Relaxed structures from a DFT study of gaseous SiMe3Et; name: ethyltrimethylsilane

They can include metastable forms and fragments. An ion may have rearranged or come apart. Learned potentials proposed many of the starting structures.

The cation of SiMe3Et (5 C, 14 H and 1 Si atoms, charge +1, doublet), relaxed in ωB97X-D3(BJ):
20
pbc="F F F"
Si 0.573 0.425 0.094
C 1.688 -0.979 -0.32
H 2.691 -0.55 -0.504
H 1.787 -1.697 0.508
H 1.383 -1.508 -1.234
C 0.875 1.273 1.699
H 1.805 1.861 1.591
H 1.027 0.564 2.526
H 0.069 1.975 1.961
C 0 1.478 -1.302
H -0.254 0.893 -2.197
H -0.851 2.119 -1.025
H 0.841 2.146 -1.567
C -1.783 -1.43 -0.574
C -1.301 -0.658 0.594
H -1.086 -2.22 -0.891
H -2.71 -1.948 -0.242
H -2.071 -0.797 -1.425
H -1.842 0.257 0.877
H -0.84 -1.204 1.43
